Relaxed structures: Li2Cu2TiS4

Films of Li2Cu2TiS4 with (001) faces were cut to different thicknesses. Each has the bulk's composition, and bare surfaces. Indices refer to the conventional cell of the ordered crystal (I-42m). The in-plane lattice was held at the bulk's, and all atoms relaxed.

Li2Cu2TiS4 (I-42m), relaxed in HSE06:
{"group": "I-42m", "cell": {"a": 5.549, "c": 11.219}, "sites": [["Cu", "4c", 0, 0.5, 0], ["Li", "4e", 0, 0, 0.2703], ["S", "8i", 0.2333, 0.2333, 0.8834], ["Ti", "2a", 0, 0, 0]]}

The (001) surface of Li2Cu2TiS4 (I-42m), 5.6 Å film, relaxed in r2SCAN:
9
Lattice="5.5007 0 0 0 5.5007 0 0 0 18.2643" pbc="T T F"
Li 0 0 7.065
S 1.468 1.468 7.819
S 4.032 4.032 7.819
Cu 2.75 0 9.132
Cu 0 2.75 9.132
Ti 2.75 2.75 9.132
S 4.032 1.468 10.445
S 1.468 4.032 10.445
Li 0 0 11.199

The (001) surface of Li2Cu2TiS4 (I-42m), 5.6 Å film, relaxed in PBEsol:
9
Lattice="5.4389 0 0 0 5.4389 0 0 0 18.2643" pbc="T T F"
Li 0 0 7.044
S 1.448 1.448 7.822
S 3.991 3.991 7.822
Cu 2.719 0 9.132
Cu 0 2.719 9.132
Ti 2.719 2.719 9.132
S 3.991 1.448 10.442
S 1.448 3.991 10.442
Li 0 0 11.221

The (001) surface of Li2Cu2TiS4 (I-42m), 5.6 Å film, relaxed in r2SCAN+rVV10:
9
Lattice="5.4779 0 0 0 5.4779 0 0 0 18.2643" pbc="T T F"
Li 0 0 7.025
S 1.458 1.458 7.818
S 4.02 4.02 7.818
Cu 2.739 0 9.132
Cu 0 2.739 9.132
Ti 2.739 2.739 9.132
S 4.02 1.458 10.446
S 1.458 4.02 10.446
Li 0 0 11.239

The (001) surface of Li2Cu2TiS4 (I-42m), 5.6 Å film, relaxed in HSE06:
9
Lattice="5.5485 0 0 0 5.5485 0 0 0 18.2643" pbc="T T F"
Li 0 0 7.283
S 1.511 1.511 7.802
S 4.037 4.037 7.802
Cu 2.774 0 9.132
Cu 0 2.774 9.132
Ti 2.774 2.774 9.132
S 4.037 1.511 10.462
S 1.511 4.037 10.462
Li 0 0 10.981

The (001) surface of Li2Cu2TiS4 (I-42m), 11.2 Å film, relaxed in r2SCAN:
18
Lattice="5.5007 0 0 0 5.5007 0 0 0 23.8769" pbc="T T F"
Li 0 0 7.057
S 1.468 1.468 7.811
S 4.033 4.033 7.811
Cu 2.75 0 9.129
Cu 0 2.75 9.129
Ti 2.75 2.75 9.114
S 4.058 1.442 10.423
S 1.442 4.058 10.423
Li 0 0 11.738
Li 2.75 2.75 12.139
S 1.308 1.308 13.454
S 4.193 4.193 13.454
Cu 2.75 0 14.748
Cu 0 2.75 14.748
Ti 0 0 14.762
S 4.218 1.283 16.066
S 1.283 4.218 16.066
Li 2.75 2.75 16.82

The (001) surface of Li2Cu2TiS4 (I-42m), 11.2 Å film, relaxed in PBEsol:
18
Lattice="5.4389 0 0 0 5.4389 0 0 0 23.8769" pbc="T T F"
Li 0 0 7.065
S 1.454 1.454 7.816
S 3.985 3.985 7.816
Cu 2.719 0 9.124
Cu 0 2.719 9.124
Ti 2.719 2.719 9.133
S 4.029 1.409 10.419
S 1.409 4.029 10.419
Li 0 0 11.766
Li 2.719 2.719 12.111
S 1.31 1.31 13.458
S 4.129 4.129 13.458
Ti 0 0 14.744
Cu 2.719 0 14.753
Cu 0 2.719 14.753
S 4.174 1.265 16.061
S 1.265 4.174 16.061
Li 2.719 2.719 16.812

The (001) surface of Li2Cu2TiS4 (I-42m), 11.2 Å film, relaxed in r2SCAN+rVV10:
18
Lattice="5.4779 0 0 0 5.4779 0 0 0 23.8769" pbc="T T F"
Li 0 0 7.023
S 1.453 1.453 7.836
S 4.025 4.025 7.836
Ti 2.739 2.739 9.131
Cu 2.739 0 9.159
Cu 0 2.739 9.159
S 4.042 1.436 10.447
S 1.436 4.042 10.447
Li 0 0 11.737
Li 2.739 2.739 12.14
S 1.303 1.303 13.43
S 4.175 4.175 13.43
Ti 0 0 14.746
Cu 2.739 0 14.718
Cu 0 2.739 14.718
S 4.192 1.286 16.041
S 1.286 4.192 16.041
Li 2.739 2.739 16.854

The (001) surface of Li2Cu2TiS4 (I-42m), 16.8 Å film, relaxed in r2SCAN:
27
Lattice="5.5007 0 0 0 5.5007 0 0 0 29.4895" pbc="T T F"
Li 0 0 7.047
S 1.468 1.468 7.801
S 4.033 4.033 7.801
Cu 2.75 0 9.119
Cu 0 2.75 9.119
Ti 2.75 2.75 9.104
S 4.058 1.442 10.413
S 1.442 4.058 10.413
Li 0 0 11.727
Li 2.75 2.75 12.129
S 1.309 1.309 13.445
S 4.192 4.192 13.445
Ti 0 0 14.745
Cu 2.75 0 14.745
Cu 0 2.75 14.745
S 4.192 1.309 16.044
S 1.309 4.192 16.044
Li 2.75 2.75 17.361
Li 0 0 17.763
S 1.442 1.442 19.077
S 4.058 4.058 19.077
Cu 2.75 0 20.37
Cu 0 2.75 20.37
Ti 2.75 2.75 20.386
S 4.033 1.468 21.689
S 1.468 4.033 21.689
Li 0 0 22.443

The (001) surface of Li2Cu2TiS4 (I-42m), 16.8 Å film, relaxed in PBEsol:
27
Lattice="5.4389 0 0 0 5.4389 0 0 0 29.4895" pbc="T T F"
Li 0 0 7.065
S 1.454 1.454 7.816
S 3.985 3.985 7.816
Cu 2.719 0 9.124
Cu 0 2.719 9.124
Ti 2.719 2.719 9.133
S 4.029 1.41 10.419
S 1.41 4.029 10.419
Li 0 0 11.765
Li 2.719 2.719 12.111
S 1.306 1.306 13.455
S 4.133 4.133 13.455
Ti 0 0 14.745
Cu 2.719 0 14.745
Cu 0 2.719 14.745
S 4.133 1.306 16.035
S 1.306 4.133 16.035
Li 2.719 2.719 17.378
Li 0 0 17.724
S 1.41 1.41 19.07
S 4.029 4.029 19.07
Cu 2.719 0 20.366
Cu 0 2.719 20.366
Ti 2.719 2.719 20.356
S 3.985 1.454 21.673
S 1.454 3.985 21.673
Li 0 0 22.425

The (001) surface of Li2Cu2TiS4 (I-42m), 16.8 Å film, relaxed in r2SCAN+rVV10:
27
Lattice="5.4779 0 0 0 5.4779 0 0 0 29.4895" pbc="T T F"
Li 0 0 7.055
S 1.457 1.457 7.845
S 4.021 4.021 7.845
Ti 2.739 2.739 9.147
Cu 2.739 0 9.169
Cu 0 2.739 9.169
S 4.044 1.434 10.459
S 1.434 4.044 10.459
Li 0 0 11.748
Li 2.739 2.739 12.152
S 1.307 1.307 13.445
S 4.171 4.171 13.445
Ti 0 0 14.745
Cu 2.739 0 14.745
Cu 0 2.739 14.745
S 4.171 1.307 16.044
S 1.307 4.171 16.044
Li 2.739 2.739 17.338
Li 0 0 17.741
S 1.434 1.434 19.03
S 4.044 4.044 19.03
Cu 2.739 0 20.32
Cu 0 2.739 20.32
Ti 2.739 2.739 20.342
S 4.021 1.457 21.645
S 1.457 4.021 21.645
Li 0 0 22.434

The (001) surface of Li2Cu2TiS4 (I-42m), 22.5 Å film, relaxed in r2SCAN:
36
Lattice="5.5007 0 0 0 5.5007 0 0 0 35.1021" pbc="T T F"
Li 0 0 7.042
S 1.468 1.468 7.796
S 4.033 4.033 7.796
Cu 2.75 0 9.114
Cu 0 2.75 9.114
Ti 2.75 2.75 9.099
S 4.058 1.443 10.408
S 1.443 4.058 10.408
Li 0 0 11.72
Li 2.75 2.75 12.123
S 1.309 1.309 13.438
S 4.192 4.192 13.438
Ti 0 0 14.736
Cu 2.75 0 14.737
Cu 0 2.75 14.737
S 4.192 1.308 16.036
S 1.308 4.192 16.036
Li 2.75 2.75 17.349
Li 0 0 17.753
S 1.442 1.442 19.067
S 4.059 4.059 19.067
Cu 2.75 0 20.365
Cu 0 2.75 20.365
Ti 2.75 2.75 20.366
S 4.059 1.442 21.664
S 1.442 4.059 21.664
Li 0 0 22.979
Li 2.75 2.75 23.382
S 1.308 1.308 24.694
S 4.193 4.193 24.694
Ti 0 0 26.003
Cu 2.75 0 25.988
Cu 0 2.75 25.988
S 4.218 1.283 27.306
S 1.283 4.218 27.306
Li 2.75 2.75 28.06

The (001) surface of Li2Cu2TiS4 (I-42m), 22.5 Å film, relaxed in PBEsol:
36
Lattice="5.4389 0 0 0 5.4389 0 0 0 35.1021" pbc="T T F"
Li 0 0 7.066
S 1.454 1.454 7.817
S 3.985 3.985 7.817
Cu 2.719 0 9.124
Cu 0 2.719 9.124
Ti 2.719 2.719 9.133
S 4.029 1.41 10.42
S 1.41 4.029 10.42
Li 0 0 11.765
Li 2.719 2.719 12.112
S 1.306 1.306 13.455
S 4.133 4.133 13.455
Ti 0 0 14.745
Cu 2.719 0 14.745
Cu 0 2.719 14.745
S 4.133 1.306 16.035
S 1.306 4.133 16.035
Li 2.719 2.719 17.377
Li 0 0 17.725
S 1.414 1.414 19.067
S 4.025 4.025 19.067
Cu 2.719 0 20.357
Cu 0 2.719 20.357
Ti 2.719 2.719 20.357
S 4.026 1.413 21.647
S 1.413 4.026 21.647
Li 0 0 22.991
Li 2.719 2.719 23.337
S 1.31 1.31 24.683
S 4.129 4.129 24.683
Ti 0 0 25.969
Cu 2.719 0 25.978
Cu 0 2.719 25.978
S 4.173 1.265 27.285
S 1.265 4.173 27.285
Li 2.719 2.719 28.036

The (001) surface of Li2Cu2TiS4 (I-42m), 22.5 Å film, relaxed in r2SCAN+rVV10:
36
Lattice="5.4779 0 0 0 5.4779 0 0 0 35.1021" pbc="T T F"
Li 0 0 7.066
S 1.457 1.457 7.857
S 4.021 4.021 7.857
Cu 2.739 0 9.181
Cu 0 2.739 9.181
Ti 2.739 2.739 9.159
S 4.043 1.434 10.472
S 1.434 4.043 10.472
Li 0 0 11.761
Li 2.739 2.739 12.164
S 1.307 1.307 13.458
S 4.171 4.171 13.458
Ti 0 0 14.757
Cu 2.739 0 14.758
Cu 0 2.739 14.758
S 4.172 1.306 16.057
S 1.306 4.172 16.057
Li 2.739 2.739 17.349
Li 0 0 17.753
S 1.433 1.433 19.045
S 4.045 4.045 19.045
Cu 2.739 0 20.344
Cu 0 2.739 20.344
Ti 2.739 2.739 20.345
S 4.046 1.432 21.644
S 1.432 4.046 21.644
Li 0 0 22.938
Li 2.739 2.739 23.341
S 1.304 1.304 24.63
S 4.173 4.173 24.63
Ti 0 0 25.943
Cu 2.739 0 25.921
Cu 0 2.739 25.921
S 4.196 1.282 27.245
S 1.282 4.196 27.245
Li 2.739 2.739 28.037
